Relaxed point defects in Hg9Cd11Te4S16 (P-4)

Each is one defect in a periodic cell, named by the atoms that it adds and removes. Nearby atoms may have rearranged, and its site needn't be the most stable one. Unless it was free, the lattice is the bulk crystal's, which may come from another functional.

One Cd vacancy (Cd21Hg18S32Te8), relaxed in r2SCAN+rVV10:
79
Lattice="0 0 12.0098 13.3739 0 0 13.3739 13.3739 12.0098" pbc="T T T"
Te 2.185 0.62 1.47
Hg 13.176 0.01 2.886
Cd 7.902 2.724 3.06
Hg 4.144 1.359 3.298
Te 12.828 2.427 4.242
S 16.852 3.494 4.503
S 8.641 0.804 4.56
S 7.38 4.717 4.573
Hg 10.781 1.572 5.895
Cd 6.79 0.012 6.125
Cd 5.402 4.083 6.084
Cd 9.264 5.44 6.11
Hg 14.902 2.979 6.152
Te 2.033 0.626 7.549
S 6.155 2.07 7.465
S 10.002 3.472 7.499
S 8.531 7.4 7.518
S 14.099 4.893 7.61
S 17.974 6.011 7.567
Cd 10.551 7.949 8.945
Hg 4.263 1.257 9.03
Cd 8.061 2.777 8.997
Hg 11.848 4.411 8.985
Cd 19.967 6.671 9.01
Cd 16.08 5.29 9.175
S 3.778 3.361 10.415
S 23.098 9.939 10.391
S 7.456 4.773 10.456
S 19.268 8.601 10.531
S 8.515 0.83 10.585
Te 12.845 2.344 10.639
S 11.461 6.296 10.568
Te 14.003 10.923 10.719
S 15.305 6.672 11.278
Cd 9.429 5.619 11.837
Hg 16.407 11.78 11.914
Hg 10.617 1.465 12.014
Cd 5.634 3.989 12.039
Cd 21.213 9.331 12.038
Hg 11.577 9.641 11.976
Hg 15.298 2.981 12.131
Cd 17.476 7.772 12.126
Cd 20.061 13.361 12.164
S 14.655 5.36 12.785
Te 24.568 12.424 13.261
S 9.698 3.516 13.374
S 8.699 7.43 13.513
S 12.595 8.118 13.544
S 16.824 9.806 13.531
S 20.612 11.304 13.53
S 6.035 1.993 13.561
S 18.389 5.919 13.574
Hg 14.585 9.16 14.593
Cd 16.285 5.391 14.862
Cd 18.715 10.578 15.049
Hg 11.147 4.407 15.087
Cd 6.858 6.724 15.105
Cd 10.597 8.191 15.07
Hg 22.541 12.199 15.1
S 15.413 7.251 16.37
Te 14.063 11.207 16.431
S 23.13 10.06 16.518
S 18.317 12.634 16.53
S 19.359 8.627 16.555
S 11.243 6.256 16.678
Cd 13.503 6.641 17.884
Cd 17.342 7.839 17.902
Hg 11.795 10.554 17.943
Hg 16.314 11.94 17.915
Cd 21.256 9.382 18.081
S 12.535 8.515 19.368
S 16.807 9.843 19.427
S 20.62 11.338 19.572
Te 24.664 12.759 19.566
Hg 14.53 9.578 20.41
Cd 18.679 10.555 21.021
Hg 22.476 12.205 21.174
Hg 13.338 13.292 21.468
S 18.292 12.603 22.478
